Relaxed structures from a DFT study of P on S's site beside a vacancy of S in the same plane in free-standing monolayer 2H-MoS2

They can include metastable forms and reference structures, such as a clean host or a free molecule. Learned potentials proposed many of the starting structures, and made any amorphous part.

A slab (Mo36PS70, charge -1), relaxed in r2SCAN+rVV10:
107
Lattice="19.0338 0 0 -9.5169 16.4837 0 0 0 19" pbc="T T F"
S -0.026 1.83 7.92
S 15.874 1.816 7.932
S -1.578 4.585 7.868
S 1.573 4.616 7.924
S 14.284 4.598 7.937
S -3.185 7.314 7.936
S 0.013 7.318 7.936
S 3.176 1.823 7.967
S 6.346 1.833 7.997
S 9.516 1.834 8.002
S 12.686 1.829 7.98
S 4.755 4.587 7.991
S 7.931 4.584 8.011
S 11.105 4.585 7.999
S 3.175 7.337 7.994
S 6.344 7.332 8.016
S 9.515 7.33 8.018
S 12.685 7.331 7.998
S -4.763 10.071 7.999
S -1.586 10.08 7.98
S 1.59 10.074 7.999
S 4.759 10.078 8.018
S 7.929 10.077 8.024
S 11.101 10.076 8.017
S -6.346 12.819 8.009
S -3.173 12.821 8.001
S 0.002 12.822 8.003
S 3.173 12.819 8.014
S 6.341 12.821 8.016
S 9.514 12.822 8.014
S -7.928 15.567 7.988
S -4.757 15.565 7.997
S -1.586 15.568 8.003
S 1.585 15.566 8.003
S 4.758 15.564 7.998
S 7.919 15.564 7.989
Mo -1.581 2.8 9.441
Mo -3.111 5.469 9.443
Mo -0.052 5.472 9.443
Mo -0.012 0.028 9.524
Mo 3.165 0.005 9.541
Mo 12.694 0.005 9.549
Mo 15.864 0.015 9.537
Mo 1.546 2.773 9.472
Mo 4.745 2.751 9.536
Mo 11.113 2.751 9.548
Mo 14.304 2.764 9.495
Mo 3.148 5.5 9.529
Mo 12.713 5.495 9.538
Mo -4.745 8.225 9.539
Mo -1.587 8.212 9.498
Mo 1.573 8.229 9.538
Mo -3.171 10.981 9.548
Mo -0.002 10.981 9.549
Mo 6.342 0.002 9.554
Mo 9.518 0.002 9.557
Mo 7.929 2.748 9.559
Mo 6.335 5.494 9.562
Mo 9.524 5.494 9.566
Mo 4.75 8.242 9.567
Mo 7.929 8.243 9.576
Mo 11.109 8.241 9.568
Mo -6.339 10.987 9.566
Mo 3.165 10.986 9.568
Mo 6.341 10.993 9.577
Mo 9.517 10.994 9.575
Mo -7.932 13.746 9.558
Mo -4.758 13.737 9.558
Mo -1.586 13.734 9.557
Mo 1.584 13.737 9.563
Mo 4.756 13.743 9.567
Mo 7.928 13.747 9.562
S 15.914 1.911 11.045
S 1.485 4.57 11.044
S 14.383 4.575 11.046
S 6.326 1.837 11.104
S 9.525 1.836 11.109
P -0.055 1.933 11.09
S 3.115 1.858 11.066
S 12.728 1.853 11.082
S 4.722 4.575 11.097
S 7.927 4.577 11.116
S 11.134 4.578 11.106
S -3.116 7.243 11.053
S -0.053 7.244 11.05
S 3.146 7.312 11.104
S 6.334 7.321 11.124
S 9.524 7.322 11.126
S 12.714 7.313 11.106
S -1.587 10.033 11.083
S -4.742 10.051 11.107
S 1.568 10.051 11.109
S 4.749 10.072 11.127
S 7.93 10.077 11.132
S 11.111 10.074 11.125
S -6.344 12.828 11.116
S -3.171 12.812 11.109
S -0.004 12.811 11.111
S 3.168 12.823 11.122
S 6.345 12.836 11.126
S 9.518 12.839 11.12
S -7.95 15.605 11.098
S -4.769 15.578 11.106
S -1.589 15.57 11.111
S 1.592 15.576 11.111
S 4.768 15.593 11.108
S 7.937 15.607 11.101

A slab (Mo36PS70, charge -1), relaxed in HSE06:
107
Lattice="18.902 0 0 -9.451 16.3696 0 0 0 19" pbc="T T F"
S -0.027 1.819 7.927
S 15.766 1.804 7.937
S -1.567 4.556 7.876
S 1.562 4.587 7.935
S 14.186 4.569 7.947
S -3.163 7.262 7.945
S 0.016 7.265 7.947
S 3.156 1.809 7.975
S 6.303 1.821 8.006
S 9.45 1.822 8.011
S 12.598 1.816 7.987
S 4.723 4.556 8.002
S 7.876 4.553 8.021
S 11.029 4.555 8.008
S 3.154 7.286 8.005
S 6.3 7.281 8.027
S 9.45 7.28 8.028
S 12.597 7.28 8.008
S -4.73 10.001 8.007
S -1.575 10.01 7.988
S 1.579 10.003 8.008
S 4.726 10.007 8.028
S 7.874 10.006 8.033
S 11.024 10.005 8.026
S -6.302 12.73 8.017
S -3.151 12.732 8.009
S 0.002 12.733 8.011
S 3.151 12.73 8.022
S 6.297 12.731 8.023
S 9.449 12.732 8.021
S -7.871 15.457 7.993
S -4.724 15.457 8.005
S -1.574 15.46 8.011
S 1.575 15.458 8.011
S 4.726 15.455 8.004
S 7.864 15.454 7.993
Mo -1.572 2.781 9.437
Mo -3.09 5.431 9.444
Mo -0.052 5.434 9.445
Mo -0.012 0.025 9.518
Mo 3.143 0.005 9.54
Mo 12.608 0.005 9.547
Mo 15.756 0.015 9.534
Mo 4.713 2.732 9.538
Mo 11.037 2.733 9.548
Mo 14.206 2.745 9.494
Mo 1.536 2.754 9.471
Mo 3.127 5.461 9.532
Mo 12.626 5.458 9.539
Mo -4.713 8.167 9.54
Mo -1.576 8.154 9.498
Mo 1.563 8.171 9.541
Mo -3.149 10.904 9.548
Mo -0.002 10.905 9.549
Mo 6.298 0.002 9.554
Mo 9.453 0.002 9.557
Mo 7.875 2.729 9.559
Mo 6.292 5.457 9.564
Mo 9.458 5.457 9.567
Mo 4.718 8.185 9.569
Mo 7.875 8.185 9.578
Mo 11.033 8.183 9.569
Mo -6.295 10.91 9.566
Mo 3.144 10.91 9.569
Mo 6.298 10.917 9.577
Mo 9.452 10.917 9.575
Mo -4.725 13.642 9.558
Mo -1.575 13.639 9.557
Mo 1.574 13.642 9.562
Mo 4.724 13.648 9.566
Mo -7.877 13.65 9.557
Mo 7.874 13.651 9.559
S 15.805 1.898 11.036
S 1.474 4.535 11.038
S 14.283 4.542 11.04
S -3.094 7.193 11.046
S -0.053 7.194 11.044
S 3.092 1.844 11.058
S 6.282 1.824 11.097
S 9.461 1.824 11.1
S 12.642 1.84 11.072
P -0.054 1.916 11.085
S 4.689 4.542 11.09
S 7.873 4.545 11.11
S 11.058 4.546 11.099
S 3.124 7.26 11.099
S 6.291 7.27 11.118
S 9.459 7.272 11.119
S 12.627 7.263 11.1
S -4.709 9.981 11.099
S -1.576 9.963 11.074
S 1.557 9.982 11.102
S 4.716 10.002 11.12
S 7.876 10.008 11.124
S 11.035 10.004 11.118
S -6.301 12.739 11.108
S -3.149 12.723 11.101
S -0.004 12.722 11.103
S 3.147 12.735 11.113
S 6.302 12.748 11.116
S 9.452 12.751 11.11
S -7.897 15.499 11.087
S -4.737 15.47 11.097
S -1.577 15.462 11.102
S 1.583 15.469 11.102
S 4.738 15.486 11.097
S 7.884 15.499 11.09

A slab (Mo36PS70, charge -2, net moment 1 μB), relaxed in r2SCAN+rVV10:
107
Lattice="19.0338 0 0 -9.5169 16.4837 0 0 0 19" pbc="T T F"
S -0.023 1.837 7.932
S 15.877 1.826 7.946
S -1.58 4.603 7.862
S 1.609 4.598 7.905
S 14.243 4.578 7.913
S -3.178 7.343 7.928
S 0.007 7.341 7.934
S 3.189 1.813 7.97
S 6.352 1.825 8.003
S 9.512 1.826 8.008
S 12.677 1.819 7.983
S 4.767 4.58 7.992
S 7.929 4.579 8.014
S 11.09 4.578 7.996
S 3.178 7.337 7.995
S 6.345 7.332 8.021
S 9.512 7.331 8.02
S 12.68 7.332 7.994
S -4.762 10.08 8.002
S -1.585 10.083 7.991
S 1.59 10.08 8.007
S 4.759 10.082 8.028
S 7.928 10.082 8.033
S 11.099 10.082 8.024
S -6.346 12.824 8.02
S -3.171 12.823 8.014
S 0.002 12.823 8.017
S 3.173 12.823 8.027
S 6.341 12.828 8.03
S 9.513 12.83 8.026
S -7.928 15.572 7.999
S -4.753 15.561 8.007
S -1.584 15.563 8.014
S 1.583 15.561 8.014
S 4.76 15.569 8.01
S 7.919 15.573 8.003
Mo 0.002 5.45 9.415
Mo 15.859 5.453 9.405
Mo -0.012 0.037 9.534
Mo 3.174 0.004 9.549
Mo 15.864 0.026 9.548
Mo 4.754 2.746 9.54
Mo -1.572 2.83 9.452
Mo 1.565 2.764 9.477
Mo 14.289 2.76 9.497
Mo 3.159 5.49 9.525
Mo 12.699 5.487 9.528
Mo -4.748 8.228 9.531
Mo -1.586 8.219 9.506
Mo 1.575 8.229 9.535
Mo 9.517 -0.001 9.568
Mo 12.689 0.004 9.559
Mo 7.93 2.744 9.564
Mo 11.105 2.746 9.551
Mo 6.339 5.492 9.565
Mo 9.519 5.492 9.567
Mo 4.752 8.241 9.571
Mo 7.929 8.244 9.581
Mo 11.106 8.241 9.567
Mo -6.339 10.989 9.572
Mo -3.169 10.983 9.558
Mo -0.003 10.984 9.561
Mo 3.165 10.988 9.578
Mo 6.341 10.997 9.587
Mo 9.517 10.998 9.583
Mo -4.755 13.737 9.57
Mo -1.586 13.734 9.572
Mo 1.583 13.737 9.577
Mo 4.756 13.749 9.581
Mo -7.932 13.751 9.569
Mo 7.927 13.755 9.575
Mo -3.172 16.481 9.564
S 1.499 4.556 11.049
S 14.362 4.57 11.048
S -3.131 7.223 11.034
S -0.042 7.223 11.038
S 6.329 1.835 11.112
S 9.524 1.835 11.117
P -0.045 1.95 11.105
S 3.127 1.853 11.073
S 12.721 1.852 11.087
S 15.916 1.934 11.053
S 4.726 4.572 11.099
S 7.927 4.575 11.121
S 11.129 4.576 11.106
S 3.144 7.305 11.1
S 6.334 7.319 11.127
S 9.524 7.321 11.127
S 12.715 7.308 11.096
S -4.743 10.046 11.11
S -1.588 10.031 11.094
S 1.568 10.045 11.116
S 4.748 10.069 11.134
S 7.931 10.078 11.138
S 11.111 10.071 11.129
S -6.344 12.828 11.126
S -3.171 12.81 11.123
S -0.004 12.81 11.126
S 3.169 12.824 11.134
S 6.345 12.84 11.137
S 9.518 12.843 11.13
S -7.949 15.613 11.107
S -4.765 15.577 11.117
S -1.588 15.569 11.124
S 1.59 15.576 11.124
S 4.768 15.602 11.12
S 7.938 15.62 11.113

A slab (Mo36PS70, charge -2, net moment 1 μB), relaxed in HSE06:
107
Lattice="18.902 0 0 -9.451 16.3696 0 0 0 19" pbc="T T F"
S -0.022 1.822 7.937
S 15.766 1.811 7.949
S 14.143 4.546 7.92
S -1.568 4.574 7.87
S 1.602 4.565 7.911
S -3.155 7.296 7.936
S 0.008 7.298 7.94
S 3.169 1.799 7.977
S 6.308 1.813 8.012
S 9.447 1.813 8.017
S 12.589 1.806 7.992
S 4.736 4.548 8.001
S 7.876 4.547 8.023
S 11.014 4.546 8.006
S 3.157 7.286 8.004
S 6.302 7.281 8.03
S 9.447 7.279 8.03
S 12.593 7.281 8.004
S -4.729 10.012 8.011
S -1.573 10.016 8
S 1.58 10.013 8.015
S 4.727 10.011 8.036
S 7.874 10.011 8.041
S 11.023 10.011 8.032
S -6.301 12.735 8.028
S -3.149 12.735 8.023
S 0.002 12.735 8.025
S 3.152 12.735 8.035
S 6.297 12.737 8.036
S 9.448 12.739 8.033
S -7.87 15.461 8.004
S -4.719 15.453 8.016
S -1.573 15.456 8.023
S 1.572 15.454 8.023
S 4.727 15.459 8.018
S 7.863 15.462 8.007
Mo -1.567 2.805 9.443
Mo 0.007 5.419 9.411
Mo 15.745 5.416 9.405
Mo -0.011 0.032 9.529
Mo 3.151 0.003 9.549
Mo 15.756 0.025 9.546
Mo 1.555 2.742 9.475
Mo 4.722 2.727 9.542
Mo 14.191 2.738 9.496
Mo 12.611 5.448 9.531
Mo 3.139 5.452 9.526
Mo -4.715 8.173 9.531
Mo -1.574 8.166 9.508
Mo 1.566 8.175 9.535
Mo 9.452 -0.001 9.569
Mo 12.602 0.003 9.558
Mo 7.875 2.725 9.566
Mo 11.029 2.727 9.552
Mo 6.296 5.454 9.566
Mo 9.453 5.454 9.569
Mo 4.72 8.184 9.571
Mo 7.875 8.186 9.581
Mo 11.03 8.183 9.569
Mo -6.296 10.913 9.573
Mo -3.148 10.909 9.559
Mo -0.002 10.909 9.562
Mo 3.145 10.913 9.578
Mo 6.298 10.92 9.587
Mo 9.452 10.921 9.583
Mo -4.722 13.642 9.571
Mo -1.574 13.639 9.573
Mo 1.574 13.642 9.577
Mo -7.876 13.655 9.569
Mo 4.725 13.652 9.579
Mo 7.873 13.657 9.572
Mo -3.15 16.368 9.565
S 15.807 1.918 11.043
S 1.49 4.524 11.04
S 14.262 4.536 11.042
S -3.111 7.176 11.027
S -0.037 7.177 11.03
S 3.104 1.84 11.065
S 6.286 1.822 11.105
S 9.459 1.823 11.109
S 12.635 1.838 11.079
P -0.046 1.932 11.096
S 4.694 4.54 11.092
S 7.873 4.543 11.114
S 11.052 4.544 11.099
S 3.123 7.254 11.092
S 6.291 7.268 11.12
S 9.459 7.271 11.12
S 12.628 7.258 11.089
S -4.71 9.977 11.102
S -1.576 9.965 11.087
S 1.559 9.977 11.108
S 4.717 9.999 11.126
S 7.877 10.008 11.13
S 11.035 10.002 11.121
S -6.301 12.74 11.118
S -3.149 12.722 11.115
S -0.003 12.722 11.119
S 3.148 12.735 11.126
S 6.303 12.751 11.128
S 9.452 12.754 11.121
S -7.895 15.505 11.097
S -4.733 15.469 11.109
S -1.577 15.462 11.116
S 1.581 15.468 11.116
S 4.738 15.493 11.11
S 7.885 15.51 11.101

A slab (Mo36PS70, charge +1), relaxed in rev-vdW-DF2:
107
Lattice="19.0201 0 0 -9.5101 16.4719 0 0 0 19" pbc="T T F"
S -0.035 1.826 7.943
S 15.865 1.822 7.944
S -1.584 4.586 7.87
S 1.584 4.62 7.904
S 14.263 4.603 7.921
S -3.19 7.311 7.912
S 0.017 7.313 7.908
S 3.174 1.823 7.956
S 6.344 1.834 7.975
S 9.508 1.837 7.977
S 12.678 1.837 7.968
S 4.754 4.584 7.975
S 7.926 4.584 7.984
S 11.095 4.585 7.98
S 3.178 7.339 7.967
S 6.343 7.326 7.987
S 9.506 7.326 7.99
S 12.67 7.326 7.974
S -4.761 10.062 7.97
S -1.584 10.068 7.952
S 1.591 10.068 7.968
S 4.757 10.071 7.987
S 7.923 10.07 7.998
S 11.09 10.067 7.989
S -6.343 12.809 7.99
S -3.17 12.812 7.971
S 0.002 12.813 7.971
S 3.173 12.812 7.985
S 6.343 12.812 8
S 9.503 12.811 7.997
S -7.924 15.554 7.982
S -4.756 15.556 7.977
S -1.583 15.56 7.972
S 1.586 15.558 7.976
S 4.757 15.555 7.986
S 7.922 15.563 8.006
Mo -3.137 5.474 9.446
Mo -0.033 5.472 9.434
Mo 3.168 0.008 9.54
Mo 6.339 0.002 9.54
Mo 9.512 0.003 9.541
Mo 12.681 0.012 9.54
Mo 4.751 2.745 9.533
Mo -1.592 2.824 9.485
Mo 1.552 2.777 9.474
Mo 7.924 2.752 9.546
Mo 11.096 2.751 9.542
Mo 14.289 2.765 9.502
Mo 3.152 5.508 9.521
Mo 6.333 5.492 9.55
Mo 12.697 5.496 9.535
Mo -4.745 8.225 9.529
Mo -1.585 8.203 9.485
Mo 1.572 8.227 9.524
Mo -3.168 10.972 9.53
Mo 0 10.973 9.53
Mo -4.748 13.724 9.545
Mo -1.584 13.727 9.538
Mo 1.581 13.727 9.545
Mo 0.027 0.006 9.568
Mo 15.833 0.009 9.558
Mo 9.514 5.492 9.554
Mo 4.753 8.238 9.55
Mo 7.923 8.239 9.561
Mo 11.096 8.235 9.554
Mo -6.336 10.977 9.55
Mo 3.166 10.981 9.55
Mo 6.333 10.98 9.565
Mo 9.512 10.982 9.565
Mo 4.756 13.728 9.558
Mo 7.922 13.738 9.569
Mo 11.091 13.724 9.555
P -0.052 1.936 11.044
S -0.044 7.247 11.044
S -3.126 7.251 11.046
S 6.332 1.833 11.108
S 9.512 1.834 11.111
S 3.136 1.855 11.085
S 12.701 1.853 11.094
S 15.875 1.895 11.064
S 1.506 4.586 11.052
S 4.728 4.575 11.1
S 7.921 4.577 11.119
S 11.114 4.577 11.109
S 14.353 4.58 11.059
S 3.151 7.319 11.1
S 6.332 7.317 11.123
S 9.513 7.319 11.125
S 12.697 7.317 11.106
S -1.584 10.027 11.079
S -4.738 10.05 11.104
S 1.569 10.05 11.103
S 4.742 10.062 11.125
S 7.923 10.066 11.13
S 11.104 10.064 11.125
S -6.329 12.809 11.114
S -3.161 12.801 11.105
S -0.006 12.802 11.105
S 3.159 12.811 11.119
S 6.332 12.813 11.13
S 9.514 12.814 11.13
S -7.906 15.561 11.12
S -4.752 15.561 11.109
S -1.584 15.557 11.107
S 1.584 15.563 11.11
S 4.739 15.568 11.119
S 7.918 15.577 11.119

A slab (Mo36PS70, net moment 1 μB), relaxed in rev-vdW-DF2:
107
Lattice="19.0201 0 0 -9.5101 16.4719 0 0 0 19" pbc="T T F"
S -0.032 1.826 7.931
S 15.864 1.82 7.935
S -1.581 4.585 7.865
S 1.581 4.618 7.904
S 14.268 4.6 7.923
S -3.188 7.311 7.916
S 0.017 7.313 7.914
S 3.176 1.82 7.952
S 6.343 1.833 7.979
S 9.509 1.835 7.982
S 12.677 1.832 7.968
S 4.754 4.583 7.974
S 7.925 4.582 7.99
S 11.095 4.584 7.981
S 3.176 7.336 7.971
S 6.341 7.326 7.993
S 9.507 7.325 7.995
S 12.673 7.325 7.978
S -4.76 10.064 7.975
S -1.584 10.069 7.959
S 1.59 10.068 7.974
S 4.757 10.071 7.994
S 7.923 10.07 8.002
S 11.091 10.068 7.994
S -6.342 12.809 7.99
S -3.17 12.812 7.978
S 0.003 12.813 7.979
S 3.173 12.812 7.991
S 6.34 12.812 7.999
S 9.506 12.813 7.997
S -7.923 15.554 7.977
S -4.754 15.555 7.979
S -1.583 15.558 7.98
S 1.586 15.557 7.982
S 4.757 15.555 7.985
S 7.92 15.558 7.994
Mo -3.128 5.472 9.446
Mo -0.039 5.47 9.436
Mo 3.166 0.004 9.539
Mo 6.339 0.002 9.546
Mo 9.512 0.003 9.549
Mo 12.684 0.008 9.544
Mo 15.843 0.013 9.55
Mo 4.745 2.747 9.533
Mo -1.587 2.814 9.468
Mo 1.553 2.776 9.467
Mo 11.101 2.751 9.544
Mo 14.29 2.765 9.499
Mo 3.15 5.501 9.523
Mo 12.699 5.493 9.536
Mo -4.745 8.224 9.532
Mo -1.585 8.202 9.49
Mo 1.574 8.226 9.529
Mo -3.168 10.972 9.537
Mo -0.001 10.973 9.538
Mo -4.752 13.726 9.55
Mo -1.584 13.725 9.546
Mo 0.013 0.013 9.55
Mo 7.923 2.748 9.552
Mo 6.333 5.492 9.554
Mo 9.514 5.492 9.558
Mo 4.75 8.238 9.556
Mo 7.924 8.237 9.566
Mo 11.098 8.236 9.558
Mo -6.335 10.977 9.555
Mo 3.165 10.979 9.557
Mo 6.336 10.983 9.568
Mo 9.511 10.984 9.567
Mo -7.926 13.729 9.556
Mo 1.584 13.727 9.552
Mo 4.755 13.731 9.561
Mo 7.922 13.735 9.564
S 6.326 1.835 11.111
S 9.516 1.835 11.115
P -0.053 1.934 11.066
S 3.123 1.855 11.08
S 12.71 1.853 11.094
S 15.885 1.899 11.063
S 1.5 4.576 11.054
S 4.724 4.574 11.103
S 7.921 4.576 11.122
S 11.118 4.577 11.113
S 14.357 4.578 11.06
S -3.124 7.248 11.054
S -0.045 7.243 11.051
S 3.148 7.313 11.106
S 6.331 7.317 11.127
S 9.515 7.319 11.129
S 12.699 7.314 11.111
S -4.739 10.048 11.11
S -1.584 10.025 11.085
S 1.569 10.047 11.111
S 4.745 10.063 11.13
S 7.924 10.067 11.135
S 11.103 10.065 11.129
S -6.334 12.812 11.12
S -3.165 12.801 11.112
S -0.004 12.802 11.113
S 3.164 12.812 11.125
S 6.336 12.818 11.133
S 9.513 12.821 11.131
S -7.92 15.572 11.117
S -4.758 15.564 11.112
S -1.585 15.557 11.114
S 1.588 15.564 11.116
S 4.751 15.573 11.121
S 7.924 15.582 11.117

A slab (Mo36PS70, charge -1), relaxed in rev-vdW-DF2:
107
Lattice="19.0201 0 0 -9.5101 16.4719 0 0 0 19" pbc="T T F"
S -0.025 1.829 7.912
S 15.864 1.815 7.922
S -1.576 4.58 7.855
S 1.575 4.613 7.914
S 14.274 4.595 7.927
S -3.182 7.31 7.925
S 0.014 7.313 7.926
S 3.175 1.821 7.958
S 6.342 1.831 7.987
S 9.509 1.832 7.991
S 12.677 1.827 7.97
S 4.753 4.584 7.981
S 7.925 4.581 8.001
S 11.097 4.582 7.988
S 3.173 7.332 7.983
S 6.34 7.326 8.006
S 9.509 7.325 8.008
S 12.677 7.326 7.987
S -4.759 10.065 7.988
S -1.584 10.073 7.969
S 1.589 10.067 7.988
S 4.756 10.07 8.007
S 7.923 10.07 8.013
S 11.093 10.069 8.007
S -6.341 12.81 7.998
S -3.171 12.812 7.99
S 0.002 12.813 7.992
S 3.171 12.81 8.002
S 6.337 12.812 8.005
S 9.508 12.813 8.003
S -7.922 15.555 7.977
S -4.754 15.554 7.987
S -1.584 15.557 7.992
S 1.584 15.554 7.992
S 4.755 15.552 7.986
S 7.914 15.553 7.978
Mo -1.579 2.799 9.444
Mo -3.109 5.465 9.444
Mo -0.05 5.467 9.443
Mo -0.011 0.027 9.525
Mo 3.163 0.005 9.543
Mo 12.685 0.005 9.549
Mo 15.852 0.016 9.538
Mo 4.742 2.749 9.538
Mo 11.105 2.749 9.549
Mo 1.546 2.772 9.473
Mo 14.294 2.761 9.496
Mo 3.146 5.495 9.531
Mo 12.704 5.49 9.539
Mo -4.741 8.22 9.54
Mo -1.585 8.206 9.499
Mo 1.572 8.224 9.539
Mo -3.168 10.973 9.549
Mo 6.338 0.001 9.555
Mo 9.512 0.001 9.558
Mo 7.924 2.746 9.56
Mo 6.331 5.49 9.564
Mo 9.517 5.49 9.567
Mo 4.747 8.236 9.568
Mo 7.924 8.237 9.578
Mo 11.102 8.235 9.569
Mo -6.334 10.979 9.567
Mo -0.002 10.974 9.55
Mo 3.163 10.979 9.569
Mo 6.337 10.986 9.578
Mo 9.511 10.986 9.576
Mo -7.926 13.736 9.56
Mo -4.754 13.727 9.56
Mo -1.585 13.724 9.558
Mo 1.584 13.727 9.564
Mo 4.753 13.734 9.568
Mo 7.922 13.738 9.562
S 6.321 1.835 11.118
S 9.519 1.835 11.122
P -0.055 1.93 11.11
S 3.112 1.857 11.08
S 12.72 1.851 11.095
S 15.903 1.909 11.059
S 1.483 4.566 11.058
S 4.718 4.571 11.111
S 7.922 4.573 11.13
S 11.126 4.574 11.119
S 14.372 4.572 11.059
S -3.114 7.238 11.066
S -0.052 7.239 11.063
S 3.144 7.306 11.117
S 6.33 7.316 11.137
S 9.518 7.317 11.139
S 12.706 7.308 11.119
S -4.738 10.044 11.12
S -1.585 10.026 11.096
S 1.567 10.044 11.122
S 4.745 10.065 11.14
S 7.925 10.07 11.145
S 11.103 10.066 11.138
S -6.339 12.819 11.13
S -3.168 12.802 11.122
S -0.004 12.802 11.124
S 3.166 12.814 11.134
S 6.34 12.827 11.138
S 9.511 12.83 11.133
S -7.945 15.595 11.112
S -4.765 15.567 11.119
S -1.587 15.558 11.124
S 1.591 15.565 11.124
S 4.765 15.582 11.121
S 7.932 15.596 11.114

A slab (Mo36PS70, charge -2, net moment 1 μB), relaxed in rev-vdW-DF2:
107
Lattice="19.0201 0 0 -9.5101 16.4719 0 0 0 19" pbc="T T F"
S -1.579 4.598 7.849
S -0.021 1.834 7.92
S 15.87 1.83 7.938
S 1.603 4.6 7.899
S 14.235 4.578 7.903
S -3.18 7.336 7.915
S 0.008 7.321 7.931
S 3.19 1.813 7.954
S 6.349 1.825 7.989
S 9.508 1.826 7.995
S 12.671 1.82 7.972
S 4.763 4.579 7.982
S 7.923 4.577 8.003
S 11.083 4.576 7.985
S 3.174 7.331 7.988
S 6.338 7.327 8.012
S 9.503 7.326 8.009
S 12.67 7.328 7.981
S -4.759 10.073 7.988
S -1.582 10.072 7.978
S 1.588 10.068 7.998
S 4.754 10.073 8.019
S 7.92 10.075 8.022
S 11.09 10.075 8.011
S -6.341 12.815 8.004
S -3.167 12.813 7.998
S 0.004 12.812 8.004
S 3.172 12.813 8.017
S 6.336 12.819 8.019
S 9.505 12.821 8.013
S -4.747 15.549 7.99
S -7.921 15.56 7.983
S -1.58 15.551 7.999
S 1.584 15.55 8.002
S 4.758 15.56 7.999
S 7.914 15.564 7.99
Mo -0.006 5.43 9.429
Mo 15.851 5.459 9.404
Mo -0.008 0.036 9.533
Mo 3.174 0.003 9.545
Mo 15.854 0.028 9.549
Mo 4.753 2.743 9.539
Mo -1.553 2.831 9.456
Mo 1.568 2.763 9.473
Mo 14.281 2.763 9.498
Mo 3.156 5.485 9.53
Mo 12.69 5.485 9.528
Mo -4.745 8.224 9.53
Mo -1.588 8.208 9.506
Mo 1.572 8.22 9.541
Mo 9.512 -0.001 9.566
Mo 12.681 0.006 9.559
Mo 7.925 2.742 9.564
Mo 11.099 2.745 9.551
Mo 6.334 5.488 9.567
Mo 9.512 5.489 9.568
Mo 4.747 8.234 9.574
Mo 7.922 8.238 9.582
Mo 11.098 8.236 9.567
Mo -6.335 10.983 9.57
Mo -3.166 10.975 9.555
Mo -0.004 10.974 9.561
Mo 3.162 10.979 9.581
Mo 6.335 10.99 9.589
Mo 9.51 10.992 9.582
Mo -7.924 13.742 9.566
Mo -4.75 13.727 9.566
Mo -1.583 13.723 9.568
Mo 1.583 13.727 9.577
Mo 4.753 13.74 9.581
Mo 7.922 13.747 9.574
Mo -3.167 16.469 9.56
S -3.131 7.219 11.048
S 6.326 1.832 11.121
S 9.519 1.834 11.127
P -0.036 1.948 11.127
S 3.126 1.851 11.081
S 12.716 1.854 11.099
S 15.912 1.935 11.063
S 1.498 4.545 11.069
S 4.723 4.566 11.113
S 7.923 4.571 11.133
S 11.123 4.573 11.118
S 14.356 4.574 11.058
S -0.047 7.212 11.053
S 3.141 7.298 11.117
S 6.33 7.313 11.142
S 9.518 7.317 11.139
S 12.705 7.305 11.107
S -4.739 10.041 11.12
S -1.588 10.021 11.103
S 1.565 10.037 11.13
S 4.744 10.062 11.148
S 11.104 10.066 11.139
S -6.338 12.82 11.134
S -3.168 12.801 11.131
S -0.004 12.8 11.137
S 3.166 12.815 11.147
S 6.341 12.833 11.149
S 9.512 12.837 11.14
S -7.94 15.603 11.116
S -4.76 15.565 11.125
S -1.586 15.557 11.132
S 1.59 15.566 11.135
S 4.766 15.593 11.132
S 7.934 15.612 11.123
S 7.925 10.072 11.151
